Relaxed crystal structures

Ag8Mn7HfF48 (P-1), relaxed in r2SCAN+U:
{"group": "P-1", "cell": {"a": 9.902, "b": 10.308, "c": 10.706, "alpha": 65.8, "beta": 89.23, "gamma": 59.39}, "sites": [["Hf", "1a", 0, 0, 0], ["Mn", "1b", 0, 0, 0.5], ["Mn", "1c", 0, 0.5, 0], ["Mn", "1d", 0.5, 0, 0], ["Mn", "1e", 0.5, 0.5, 0], ["Mn", "1f", 0.5, 0, 0.5], ["Mn", "1g", 0, 0.5, 0.5], ["Mn", "1h", 0.5, 0.5, 0.5], ["Ag", "2i", 0.2586, 0.0005, 0.2583], ["Ag", "2i", 0.7388, 0.0011, 0.2575], ["Ag", "2i", 0.2565, 0.4913, 0.2536], ["Ag", "2i", 0.7503, 0.4993, 0.2496], ["F", "2i", 0.799, 0.0784, 0.8703], ["F", "2i", 0.8666, 0.0837, 0.1262], ["F", "2i", 0.9671, 0.2238, 0.8863], ["F", "2i", 0.8107, 0.0709, 0.3927], ["F", "2i", 0.8855, 0.0756, 0.6173], ["F", "2i", 0.9681, 0.2042, 0.3938], ["F", "2i", 0.8125, 0.5748, 0.8864], ["F", "2i", 0.8833, 0.5784, 0.1153], ["F", "2i", 0.9707, 0.7032, 0.8945], ["F", "2i", 0.314, 0.0666, 0.8904], ["F", "2i", 0.3858, 0.0826, 0.1147], ["F", "2i", 0.4679, 0.2031, 0.8893], ["F", "2i", 0.3137, 0.5764, 0.884], ["F", "2i", 0.3823, 0.58, 0.1144], ["F", "2i", 0.4768, 0.7001, 0.8964], ["F", "2i", 0.3077, 0.0863, 0.3872], ["F", "2i", 0.3908, 0.0865, 0.614], ["F", "2i", 0.4848, 0.195, 0.3931], ["F", "2i", 0.8145, 0.5719, 0.3859], ["F", "2i", 0.8804, 0.5819, 0.6127], ["F", "2i", 0.9698, 0.7033, 0.3946], ["F", "2i", 0.3146, 0.573, 0.3851], ["F", "2i", 0.3825, 0.579, 0.6148], ["F", "2i", 0.4731, 0.7021, 0.3972]]}

LaAg8Mn7F48 (P1), relaxed in r2SCAN+U:
{"group": "P1", "cell": {"a": 10.145, "b": 10.29, "c": 11.104, "alpha": 63.71, "beta": 88.47, "gamma": 57.71}, "sites": [["La", "1a", 0.0392, -0.032, 0.0096], ["Mn", "1a", 0.0025, -0.0194, 0.4941], ["Mn", "1a", -0.0016, 0.5125, 0.0015], ["Mn", "1a", 0.4944, 0.0244, -0.005], ["Mn", "1a", 0.4836, 0.5444, -0.0098], ["Mn", "1a", 0.512, -0.0057, 0.5032], ["Mn", "1a", -0.0059, 0.4869, 0.5], ["Mn", "1a", 0.5081, 0.4814, 0.5027], ["Ag", "1a", 0.2715, 0.0043, 0.2713], ["Ag", "1a", 0.7477, -0.0055, 0.7434], ["Ag", "1a", 0.7323, 0.0105, 0.2483], ["Ag", "1a", 0.2562, 1.0155, 0.7208], ["Ag", "1a", 0.2728, 0.4638, 0.2648], ["Ag", "1a", 0.739, 0.5158, 0.7474], ["Ag", "1a", 0.7478, 0.5066, 0.25], ["Ag", "1a", 0.2464, 0.5024, 0.7471], ["F", "1a", 0.7934, 0.0766, 0.8604], ["F", "1a", 0.2357, 0.9265, 0.1491], ["F", "1a", 0.8566, 0.0861, 0.1255], ["F", "1a", 0.1146, 0.9492, 0.8205], ["F", "1a", 0.9408, 0.2664, 0.8703], ["F", "1a", 0.0634, 0.7096, 0.1592], ["F", "1a", 0.811, 0.0556, 0.393], ["F", "1a", 0.1849, 0.9072, 0.5958], ["F", "1a", 0.8858, 0.0539, 0.6111], ["F", "1a", 0.111, 0.9153, 0.3786], ["F", "1a", 0.9576, 0.1971, 0.3884], ["F", "1a", 0.0402, 0.7604, 0.6066], ["F", "1a", 0.815, 0.5972, 0.8912], ["F", "1a", 0.1904, 0.4292, 0.1079], ["F", "1a", 0.8896, 0.5823, 0.1166], ["F", "1a", 0.1067, 0.4465, 0.8817], ["F", "1a", 0.9604, 0.7367, 0.8923], ["F", "1a", 0.0407, 0.297, 0.1063], ["F", "1a", 0.3143, 0.0924, 0.8926], ["F", "1a", 0.6837, 0.9527, 0.0973], ["F", "1a", 0.3935, 0.0973, 0.1112], ["F", "1a", 0.6051, 0.9468, 0.8768], ["F", "1a", 0.4555, 0.2445, 0.8813], ["F", "1a", 0.5419, 0.8085, 0.1053], ["F", "1a", 0.3166, 0.6039, 0.878], ["F", "1a", 0.67, 0.4693, 0.1048], ["F", "1a", 0.3514, 0.6523, 0.0789], ["F", "1a", 0.6144, 0.4428, 0.8956], ["F", "1a", 0.4635, 0.7516, 0.8684], ["F", "1a", 0.5132, 0.3403, 0.1144], ["F", "1a", 0.317, 0.087, 0.3965], ["F", "1a", 0.7003, 0.9064, 0.6147], ["F", "1a", 0.4062, 0.0808, 0.6121], ["F", "1a", 0.6112, 0.9162, 0.3881], ["F", "1a", 0.4878, 0.2022, 0.3898], ["F", "1a", 0.5317, 0.7883, 0.6111], ["F", "1a", 0.8037, 0.5661, 0.3886], ["F", "1a", 0.1735, 0.4085, 0.6115], ["F", "1a", 0.873, 0.5728, 0.6078], ["F", "1a", 0.1058, 0.402, 0.3953], ["F", "1a", 0.9557, 0.6991, 0.3929], ["F", "1a", 0.0276, 0.2706, 0.6094], ["F", "1a", 0.325, 0.5536, 0.3914], ["F", "1a", 0.6853, 0.4046, 0.6154], ["F", "1a", 0.3911, 0.5524, 0.6165], ["F", "1a", 0.6196, 0.4131, 0.3876], ["F", "1a", 0.4686, 0.6963, 0.4036], ["F", "1a", 0.543, 0.2595, 0.6064]]}

YAg8Mn7F48 (P1), relaxed in r2SCAN+U:
{"group": "P1", "cell": {"a": 10.073, "b": 10.2, "c": 11.06, "alpha": 63.12, "beta": 89.27, "gamma": 59.25}, "sites": [["Y", "1a", 0.0003, 0.0054, 0.0008], ["Mn", "1a", 0.0101, -0.0181, 0.5005], ["Mn", "1a", -0.0064, 0.5197, 0.0006], ["Mn", "1a", 0.4877, 0.0227, 0.0022], ["Mn", "1a", 0.4957, 0.5276, -0.0041], ["Mn", "1a", 0.5017, -0.0001, 0.5003], ["Mn", "1a", 0.0008, 0.4856, 0.4994], ["Mn", "1a", 0.5097, 0.4803, 0.5019], ["Ag", "1a", 0.2597, 0.0029, 0.2621], ["Ag", "1a", 0.7437, -0.0036, 0.7449], ["Ag", "1a", 0.7369, 0.0056, 0.2572], ["Ag", "1a", 0.2596, 1.0068, 0.7392], ["Ag", "1a", 0.2635, 0.4833, 0.2563], ["Ag", "1a", 0.7388, 0.5223, 0.741], ["Ag", "1a", 0.7498, 0.5031, 0.2491], ["Ag", "1a", 0.2498, 0.5018, 0.7511], ["F", "1a", 0.789, 0.0787, 0.8652], ["F", "1a", 0.2079, 0.9324, 0.1359], ["F", "1a", 0.8601, 0.0872, 0.1322], ["F", "1a", 0.1292, 0.9366, 0.86], ["F", "1a", 0.939, 0.2731, 0.8681], ["F", "1a", 0.0638, 0.7369, 0.1395], ["F", "1a", 0.8172, 0.0559, 0.3982], ["F", "1a", 0.1934, 0.9076, 0.6053], ["F", "1a", 0.9016, 0.0497, 0.6164], ["F", "1a", 0.1174, 0.9138, 0.3845], ["F", "1a", 0.9685, 0.198, 0.3903], ["F", "1a", 0.0463, 0.759, 0.6115], ["F", "1a", 0.8102, 0.6057, 0.8875], ["F", "1a", 0.1876, 0.4337, 0.112], ["F", "1a", 0.8865, 0.5891, 0.116], ["F", "1a", 0.1026, 0.4517, 0.8842], ["F", "1a", 0.9604, 0.741, 0.8916], ["F", "1a", 0.0294, 0.3058, 0.1061], ["F", "1a", 0.3048, 0.0973, 0.896], ["F", "1a", 0.678, 0.9501, 0.108], ["F", "1a", 0.3855, 0.0957, 0.1189], ["F", "1a", 0.5926, 0.9499, 0.8867], ["F", "1a", 0.4529, 0.2445, 0.8889], ["F", "1a", 0.5299, 0.8073, 0.1149], ["F", "1a", 0.3182, 0.601, 0.884], ["F", "1a", 0.6869, 0.4471, 0.1092], ["F", "1a", 0.3864, 0.6054, 0.1049], ["F", "1a", 0.6123, 0.4462, 0.8869], ["F", "1a", 0.4704, 0.7426, 0.8817], ["F", "1a", 0.5267, 0.3165, 0.109], ["F", "1a", 0.3127, 0.0821, 0.3913], ["F", "1a", 0.6898, 0.9167, 0.6124], ["F", "1a", 0.3964, 0.0798, 0.6108], ["F", "1a", 0.6078, 0.9193, 0.3901], ["F", "1a", 0.4728, 0.213, 0.3843], ["F", "1a", 0.5283, 0.7874, 0.6114], ["F", "1a", 0.8105, 0.5615, 0.3886], ["F", "1a", 0.1795, 0.4118, 0.6107], ["F", "1a", 0.8815, 0.5715, 0.6052], ["F", "1a", 0.1109, 0.4064, 0.3916], ["F", "1a", 0.9619, 0.7006, 0.3877], ["F", "1a", 0.036, 0.2661, 0.6129], ["F", "1a", 0.3213, 0.5576, 0.3892], ["F", "1a", 0.689, 0.4017, 0.6149], ["F", "1a", 0.3969, 0.5496, 0.6163], ["F", "1a", 0.6183, 0.4119, 0.3864], ["F", "1a", 0.4733, 0.6947, 0.3995], ["F", "1a", 0.539, 0.2604, 0.6059]]}

Ag8Mn7ThF48 (P1), relaxed in r2SCAN+U:
{"group": "P1", "cell": {"a": 9.854, "b": 10.193, "c": 11.36, "alpha": 63.41, "beta": 90.76, "gamma": 60.11}, "sites": [["Th", "1a", 0.0396, -0.0235, -0.0046], ["Mn", "1a", 0.0107, 0.9827, 0.4889], ["Mn", "1a", 0.9821, 0.5141, 0.0083], ["Mn", "1a", 0.4635, 0.0208, 0.0067], ["Mn", "1a", 0.4724, 0.5458, 0.9773], ["Mn", "1a", 0.5143, 0.9964, 0.4965], ["Mn", "1a", -0.0014, 0.4918, 0.505], ["Mn", "1a", 0.5249, 0.468, 0.5023], ["Ag", "1a", 0.2647, -0.0041, 0.2755], ["Ag", "1a", 0.7459, 0.9858, 0.7478], ["Ag", "1a", 0.7328, 0.0114, 0.2402], ["Ag", "1a", 0.2598, 0.0187, 0.7164], ["Ag", "1a", 0.2714, 0.468, 0.2616], ["Ag", "1a", 0.7301, 0.5248, 0.7397], ["Ag", "1a", 0.7512, 0.4979, 0.2528], ["Ag", "1a", 0.2363, 0.5082, 0.7447], ["F", "1a", 0.7969, 0.0646, 0.8735], ["F", "1a", 0.2286, 0.8936, 0.1687], ["F", "1a", 0.8725, 0.07, 0.1157], ["F", "1a", 0.1073, 0.9562, 0.815], ["F", "1a", 0.929, 0.2705, 0.8705], ["F", "1a", 0.0606, 0.7267, 0.1473], ["F", "1a", 0.8154, 0.0634, 0.3741], ["F", "1a", 0.1995, 0.9026, 0.5955], ["F", "1a", 0.8971, 0.0557, 0.591], ["F", "1a", 0.1252, 0.9042, 0.3827], ["F", "1a", 0.9795, 0.1929, 0.3805], ["F", "1a", 0.0404, 0.764, 0.5979], ["F", "1a", 0.7913, 0.6092, 0.8938], ["F", "1a", 0.1827, 0.4232, 0.1221], ["F", "1a", 0.8779, 0.5831, 0.1247], ["F", "1a", 0.0849, 0.4537, 0.8957], ["F", "1a", 0.9534, 0.7348, 0.9069], ["F", "1a", 0.0131, 0.3036, 0.1078], ["F", "1a", 0.2692, 0.0756, 0.9216], ["F", "1a", 0.6617, 0.9579, 0.0994], ["F", "1a", 0.3757, 0.089, 0.1282], ["F", "1a", 0.5508, 0.9673, 0.8859], ["F", "1a", 0.4187, 0.2467, 0.8953], ["F", "1a", 0.5225, 0.8011, 0.121], ["F", "1a", 0.2949, 0.608, 0.8612], ["F", "1a", 0.6534, 0.4781, 0.0944], ["F", "1a", 0.3361, 0.6574, 0.0576], ["F", "1a", 0.6011, 0.4483, 0.8869], ["F", "1a", 0.4564, 0.7523, 0.8554], ["F", "1a", 0.5008, 0.3414, 0.0983], ["F", "1a", 0.3128, 0.0922, 0.3898], ["F", "1a", 0.7085, 0.9034, 0.6097], ["F", "1a", 0.4158, 0.0743, 0.6071], ["F", "1a", 0.6101, 0.9217, 0.3846], ["F", "1a", 0.491, 0.2048, 0.3854], ["F", "1a", 0.5289, 0.7894, 0.601], ["F", "1a", 0.8118, 0.5633, 0.393], ["F", "1a", 0.186, 0.4118, 0.6234], ["F", "1a", 0.8803, 0.5705, 0.611], ["F", "1a", 0.1147, 0.4066, 0.4086], ["F", "1a", 0.9628, 0.703, 0.3977], ["F", "1a", 0.036, 0.2718, 0.6163], ["F", "1a", 0.3314, 0.5452, 0.3879], ["F", "1a", 0.7111, 0.3852, 0.6144], ["F", "1a", 0.4173, 0.5274, 0.6138], ["F", "1a", 0.6273, 0.4082, 0.3807], ["F", "1a", 0.489, 0.681, 0.4056], ["F", "1a", 0.5549, 0.2479, 0.5989]]}

Ag8Mn7ThF48 (P-1), relaxed in r2SCAN+U:
{"group": "P-1", "cell": {"a": 9.23, "b": 9.92, "c": 10.098, "alpha": 89.46, "beta": 106.23, "gamma": 106.75}, "sites": [["Th", "1a", 0, 0, 0], ["Mn", "2i", 0.52, 0.7531, 0.1287], ["Mn", "2i", 0.0124, 0.4963, 0.2519], ["Mn", "2i", 0.5036, 0.2504, 0.3704], ["Mn", "1b", 0, 0, 0.5], ["Ag", "2i", 0.2678, 0.4027, 0.0649], ["Ag", "2i", 0.7402, 0.1356, 0.2009], ["Ag", "2i", 0.2695, 0.8673, 0.3353], ["Ag", "2i", 0.7535, 0.6251, 0.4386], ["F", "2i", 0.141, 0.2098, 0.1097], ["F", "2i", 0.9263, 0.109, 0.8096], ["F", "2i", 0.7936, 0.0432, 0.0462], ["F", "2i", 0.6313, 0.9117, 0.2381], ["F", "2i", 0.406, 0.5889, 0.0164], ["F", "2i", 0.4828, 0.85, 0.9805], ["F", "2i", 0.5552, 0.6448, 0.2786], ["F", "2i", 0.3441, 0.7638, 0.1625], ["F", "2i", 0.6986, 0.733, 0.0932], ["F", "2i", 0.1211, 0.6581, 0.3618], ["F", "2i", 0.9027, 0.3295, 0.1501], ["F", "2i", 0.9765, 0.5908, 0.1017], ["F", "2i", 0.0473, 0.3941, 0.407], ["F", "2i", 0.8339, 0.5062, 0.2809], ["F", "2i", 0.1992, 0.4866, 0.2274], ["F", "2i", 0.6149, 0.4179, 0.4728], ["F", "2i", 0.3988, 0.0793, 0.2748], ["F", "2i", 0.4859, 0.3373, 0.2162], ["F", "2i", 0.5259, 0.1554, 0.5314], ["F", "2i", 0.3272, 0.2714, 0.39], ["F", "2i", 0.693, 0.2253, 0.3619], ["F", "2i", 0.1016, 0.1744, 0.5945], ["F", "2i", 0.9714, 0.0809, 0.3371], ["F", "2i", 0.8144, 0.0164, 0.5117]]}

Ag8Mn7ThF48 (P-1), relaxed in HSE06:
{"group": "P-1", "cell": {"a": 9.516, "b": 9.865, "c": 10.6, "alpha": 89.67, "beta": 106.47, "gamma": 104.78}, "sites": [["Th", "1a", 0, 0, 0], ["Mn", "2i", 0.5216, 0.7516, 0.1283], ["Mn", "2i", 0.0193, 0.4965, 0.2533], ["Mn", "2i", 0.5096, 0.2504, 0.3694], ["Mn", "1b", 0, 0, 0.5], ["Ag", "2i", 0.2674, 0.4014, 0.0646], ["Ag", "2i", 0.7443, 0.1362, 0.1997], ["Ag", "2i", 0.2688, 0.8693, 0.3338], ["Ag", "2i", 0.7528, 0.6273, 0.4371], ["F", "2i", 0.1405, 0.2082, 0.0941], ["F", "2i", 0.9082, 0.0965, 0.8148], ["F", "2i", 0.8092, 0.0472, 0.0586], ["F", "2i", 0.6349, 0.9107, 0.2234], ["F", "2i", 0.4059, 0.5867, 0.0305], ["F", "2i", 0.4726, 0.842, 0.9853], ["F", "2i", 0.5718, 0.6507, 0.2747], ["F", "2i", 0.3617, 0.7702, 0.1722], ["F", "2i", 0.6851, 0.7222, 0.0834], ["F", "2i", 0.13, 0.6593, 0.3491], ["F", "2i", 0.9093, 0.3295, 0.1645], ["F", "2i", 0.9678, 0.5851, 0.1096], ["F", "2i", 0.0715, 0.3988, 0.4019], ["F", "2i", 0.858, 0.5119, 0.2964], ["F", "2i", 0.1912, 0.4821, 0.2131], ["F", "2i", 0.6202, 0.4192, 0.4569], ["F", "2i", 0.4061, 0.0785, 0.2892], ["F", "2i", 0.4778, 0.328, 0.2189], ["F", "2i", 0.5463, 0.1642, 0.5275], ["F", "2i", 0.346, 0.2777, 0.3971], ["F", "2i", 0.687, 0.2198, 0.3487], ["F", "2i", 0.1028, 0.1744, 0.5833], ["F", "2i", 0.9611, 0.0754, 0.3435], ["F", "2i", 0.827, 0.0233, 0.5204]]}

AgMnF6 (P-1), relaxed in HSE06:
{"group": "P-1", "cell": {"a": 5.034, "b": 5.356, "c": 5.355, "alpha": 64.69, "beta": 89.6, "gamma": 59.95}, "sites": [["Ag", "1a", 0, 0, 0], ["Mn", "1f", 0.5, 0, 0.5], ["F", "2i", 0.1401, 0.1323, 0.2686], ["F", "2i", 0.2681, 0.1352, 0.7305], ["F", "2i", 0.429, 0.3987, 0.2933]]}

NdAg7Mn7InF48 (P1), relaxed in r2SCAN+U:
{"group": "P1", "cell": {"a": 9.199, "b": 9.968, "c": 9.949, "alpha": 88.65, "beta": 106.3, "gamma": 106.08}, "sites": [["Nd", "1a", 0.0284, 0.0047, -0.0366], ["Mn", "1a", 0.525, 0.7475, 0.1328], ["Mn", "1a", 0.5002, 0.2455, 0.8731], ["Mn", "1a", -0.0012, 0.5012, 0.2645], ["Mn", "1a", 1.0031, 0.5199, 0.7536], ["Mn", "1a", 0.4855, 0.2356, 0.36], ["Mn", "1a", 0.4916, 0.7413, 0.6123], ["Mn", "1a", 1.0012, 0.0192, 0.5223], ["Ag", "1a", 0.2632, 0.399, 0.0643], ["Ag", "1a", 0.7311, 0.6075, 0.9347], ["In", "1a", 0.7575, 0.1207, 0.1928], ["Ag", "1a", 0.2824, 0.8641, 0.7993], ["Ag", "1a", 0.2503, 0.8698, 0.3203], ["Ag", "1a", 0.7246, 0.1449, 0.6666], ["Ag", "1a", 0.752, 0.6206, 0.4434], ["Ag", "1a", 0.2491, 0.3814, 0.5637], ["F", "1a", 0.1289, 0.2123, 0.0976], ["F", "1a", 0.8491, 0.7965, 0.8889], ["F", "1a", 0.9273, 0.1473, 0.8108], ["F", "1a", 0.0617, 0.9035, 0.1784], ["F", "1a", 0.8235, 0.0365, 0.0472], ["F", "1a", 0.2556, 0.9559, 0.9656], ["F", "1a", 0.6355, 0.9161, 0.2351], ["F", "1a", 0.413, 0.0827, 0.7693], ["F", "1a", 0.4156, 0.5851, 0.0255], ["F", "1a", 0.5968, 0.4115, 0.9785], ["F", "1a", 0.5051, 0.8404, 0.9779], ["F", "1a", 0.5608, 0.1531, 0.0343], ["F", "1a", 0.55, 0.6452, 0.2917], ["F", "1a", 0.4535, 0.3424, 0.7181], ["F", "1a", 0.3465, 0.7639, 0.1562], ["F", "1a", 0.6848, 0.2509, 0.84], ["F", "1a", 0.7061, 0.7206, 0.1153], ["F", "1a", 0.3175, 0.2413, 0.9074], ["F", "1a", 0.1018, 0.6666, 0.3612], ["F", "1a", 0.8995, 0.3634, 0.6475], ["F", "1a", 0.8851, 0.3272, 0.1698], ["F", "1a", 0.108, 0.6882, 0.8525], ["F", "1a", 0.9579, 0.5856, 0.1054], ["F", "1a", 0.0457, 0.4316, 0.9144], ["F", "1a", 0.0351, 0.4094, 0.4268], ["F", "1a", 0.9637, 0.6208, 0.595], ["F", "1a", 0.8131, 0.5127, 0.2926], ["F", "1a", 0.1848, 0.5101, 0.7285], ["F", "1a", 0.1759, 0.4827, 0.2393], ["F", "1a", 0.8151, 0.5279, 0.7759], ["F", "1a", 0.6052, 0.3869, 0.4696], ["F", "1a", 0.3824, 0.5729, 0.5102], ["F", "1a", 0.3737, 0.0729, 0.2542], ["F", "1a", 0.5944, 0.904, 0.7087], ["F", "1a", 0.466, 0.3368, 0.207], ["F", "1a", 0.5109, 0.6472, 0.7668], ["F", "1a", 0.5111, 0.1293, 0.514], ["F", "1a", 0.4593, 0.8335, 0.4487], ["F", "1a", 0.3146, 0.261, 0.3887], ["F", "1a", 0.6739, 0.7209, 0.5918], ["F", "1a", 0.6704, 0.2045, 0.333], ["F", "1a", 0.3057, 0.7669, 0.6261], ["F", "1a", 0.1061, 0.195, 0.6106], ["F", "1a", 0.9003, 0.8522, 0.4363], ["F", "1a", 0.9604, 0.103, 0.3507], ["F", "1a", 0.0381, 0.9503, 0.6958], ["F", "1a", 0.8112, 0.0372, 0.5304], ["F", "1a", 0.1801, 0.9985, 0.5028]]}

GdAg7Mn7InF48 (P1), relaxed in r2SCAN+U:
{"group": "P1", "cell": {"a": 10.176, "b": 10.269, "c": 11.066, "alpha": 63.28, "beta": 88.74, "gamma": 58.42}, "sites": [["Gd", "1a", 0.0082, 0.0021, 0.0041], ["Mn", "1a", 0.0039, -0.0209, 0.4978], ["Mn", "1a", -0.0008, 0.5126, 0.0011], ["Mn", "1a", 0.4938, 0.0236, -0.0019], ["Mn", "1a", 0.4941, 0.5356, -0.0085], ["Mn", "1a", 0.5002, 0.0007, 0.5003], ["Mn", "1a", -0.0044, 0.4845, 0.4984], ["Mn", "1a", 0.5058, 0.4827, 0.4996], ["Ag", "1a", 0.2654, 0.0015, 0.2649], ["In", "1a", 0.7467, -0.0046, 0.7466], ["Ag", "1a", 0.7322, 0.0081, 0.2541], ["Ag", "1a", 0.2548, 1.0097, 0.7335], ["Ag", "1a", 0.2661, 0.479, 0.2559], ["Ag", "1a", 0.7379, 0.5209, 0.7405], ["Ag", "1a", 0.7492, 0.5039, 0.2474], ["Ag", "1a", 0.2496, 0.5005, 0.7492], ["F", "1a", 0.7968, 0.0767, 0.8642], ["F", "1a", 0.2176, 0.9318, 0.1393], ["F", "1a", 0.8564, 0.0885, 0.1328], ["F", "1a", 0.123, 0.9393, 0.8507], ["F", "1a", 0.9429, 0.2733, 0.8687], ["F", "1a", 0.0677, 0.7322, 0.1399], ["F", "1a", 0.8118, 0.0533, 0.3988], ["F", "1a", 0.1833, 0.9072, 0.6019], ["F", "1a", 0.89, 0.0426, 0.6199], ["F", "1a", 0.1094, 0.9161, 0.3813], ["F", "1a", 0.9573, 0.197, 0.3924], ["F", "1a", 0.0428, 0.7566, 0.6086], ["F", "1a", 0.8164, 0.5981, 0.8905], ["F", "1a", 0.1894, 0.433, 0.1065], ["F", "1a", 0.8924, 0.5831, 0.1159], ["F", "1a", 0.1068, 0.4468, 0.882], ["F", "1a", 0.9554, 0.7408, 0.8859], ["F", "1a", 0.0392, 0.2977, 0.1077], ["F", "1a", 0.3146, 0.096, 0.8926], ["F", "1a", 0.6824, 0.9506, 0.1021], ["F", "1a", 0.3935, 0.0942, 0.1143], ["F", "1a", 0.6035, 0.9521, 0.8764], ["F", "1a", 0.4576, 0.2439, 0.8849], ["F", "1a", 0.5391, 0.8075, 0.1073], ["F", "1a", 0.3215, 0.6031, 0.8801], ["F", "1a", 0.6846, 0.4563, 0.1035], ["F", "1a", 0.3817, 0.6238, 0.0934], ["F", "1a", 0.6159, 0.4448, 0.8869], ["F", "1a", 0.4687, 0.7487, 0.8719], ["F", "1a", 0.5248, 0.3273, 0.1095], ["F", "1a", 0.3131, 0.084, 0.3912], ["F", "1a", 0.6852, 0.9199, 0.6176], ["F", "1a", 0.3923, 0.0844, 0.6085], ["F", "1a", 0.6083, 0.9183, 0.3913], ["F", "1a", 0.4741, 0.2105, 0.3853], ["F", "1a", 0.5264, 0.7907, 0.6102], ["F", "1a", 0.8059, 0.56, 0.3886], ["F", "1a", 0.1719, 0.4116, 0.6095], ["F", "1a", 0.8737, 0.5749, 0.6034], ["F", "1a", 0.1055, 0.4022, 0.3932], ["F", "1a", 0.9561, 0.6979, 0.3859], ["F", "1a", 0.0303, 0.2663, 0.6136], ["F", "1a", 0.3212, 0.5554, 0.3915], ["F", "1a", 0.6844, 0.4032, 0.6114], ["F", "1a", 0.3941, 0.5495, 0.6166], ["F", "1a", 0.6134, 0.4162, 0.3831], ["F", "1a", 0.4678, 0.6974, 0.3994], ["F", "1a", 0.5465, 0.2554, 0.607]]}

SmAg7Mn7InF48 (P1), relaxed in r2SCAN+U:
{"group": "P1", "cell": {"a": 10.171, "b": 10.301, "c": 11.072, "alpha": 63.39, "beta": 88.59, "gamma": 58.08}, "sites": [["Sm", "1a", 0.0213, -0.01, 0.0065], ["Mn", "1a", 0.004, 0.9791, 0.4953], ["Mn", "1a", 0.9992, 0.5116, 0.0015], ["Mn", "1a", 0.4931, 0.0241, 0.997], ["Mn", "1a", 0.4891, 0.5402, 0.9906], ["Mn", "1a", 0.5043, -0.0005, 0.5012], ["Mn", "1a", 0.9945, 0.4857, 0.4985], ["Mn", "1a", 0.5067, 0.4819, 0.5002], ["Ag", "1a", 0.2686, 0.0016, 0.2676], ["In", "1a", 0.7484, 0.9957, 0.747], ["Ag", "1a", 0.7323, 0.0101, 0.2501], ["Ag", "1a", 0.2539, 0.0124, 0.7282], ["Ag", "1a", 0.2677, 0.475, 0.258], ["Ag", "1a", 0.7382, 0.5181, 0.7433], ["Ag", "1a", 0.7486, 0.505, 0.248], ["Ag", "1a", 0.2483, 0.501, 0.7483], ["F", "1a", 0.801, 0.0724, 0.8664], ["F", "1a", 0.2259, 0.9284, 0.1435], ["F", "1a", 0.8559, 0.0887, 0.1275], ["F", "1a", 0.1177, 0.9438, 0.8382], ["F", "1a", 0.9423, 0.2699, 0.8702], ["F", "1a", 0.0654, 0.7258, 0.1451], ["F", "1a", 0.8118, 0.0545, 0.395], ["F", "1a", 0.1844, 0.906, 0.5991], ["F", "1a", 0.8888, 0.0436, 0.6167], ["F", "1a", 0.1104, 0.9159, 0.3789], ["F", "1a", 0.9578, 0.1962, 0.3908], ["F", "1a", 0.0424, 0.7576, 0.6061], ["F", "1a", 0.8157, 0.5973, 0.8912], ["F", "1a", 0.1898, 0.4312, 0.107], ["F", "1a", 0.8915, 0.5825, 0.1162], ["F", "1a", 0.1068, 0.4459, 0.882], ["F", "1a", 0.9559, 0.7389, 0.8865], ["F", "1a", 0.0397, 0.2972, 0.1077], ["F", "1a", 0.3134, 0.0955, 0.8925], ["F", "1a", 0.6823, 0.9506, 0.1007], ["F", "1a", 0.3933, 0.0951, 0.1137], ["F", "1a", 0.6031, 0.9531, 0.8751], ["F", "1a", 0.4564, 0.244, 0.8841], ["F", "1a", 0.5395, 0.8084, 0.1059], ["F", "1a", 0.3186, 0.6044, 0.8789], ["F", "1a", 0.6787, 0.4621, 0.1033], ["F", "1a", 0.3694, 0.6364, 0.0872], ["F", "1a", 0.6139, 0.4453, 0.8895], ["F", "1a", 0.4656, 0.7508, 0.8695], ["F", "1a", 0.5199, 0.3335, 0.1117], ["F", "1a", 0.3152, 0.085, 0.3927], ["F", "1a", 0.6894, 0.9183, 0.6181], ["F", "1a", 0.3958, 0.0841, 0.6093], ["F", "1a", 0.6108, 0.9186, 0.3906], ["F", "1a", 0.4779, 0.2088, 0.3867], ["F", "1a", 0.5294, 0.7906, 0.6105], ["F", "1a", 0.8045, 0.5625, 0.3881], ["F", "1a", 0.1721, 0.4106, 0.6099], ["F", "1a", 0.8731, 0.5737, 0.605], ["F", "1a", 0.1051, 0.403, 0.3932], ["F", "1a", 0.955, 0.6985, 0.3879], ["F", "1a", 0.0288, 0.2683, 0.6115], ["F", "1a", 0.3221, 0.5551, 0.3911], ["F", "1a", 0.6856, 0.4011, 0.6127], ["F", "1a", 0.3938, 0.5493, 0.6168], ["F", "1a", 0.6149, 0.4154, 0.3835], ["F", "1a", 0.4693, 0.6956, 0.4014], ["F", "1a", 0.5471, 0.2555, 0.607]]}
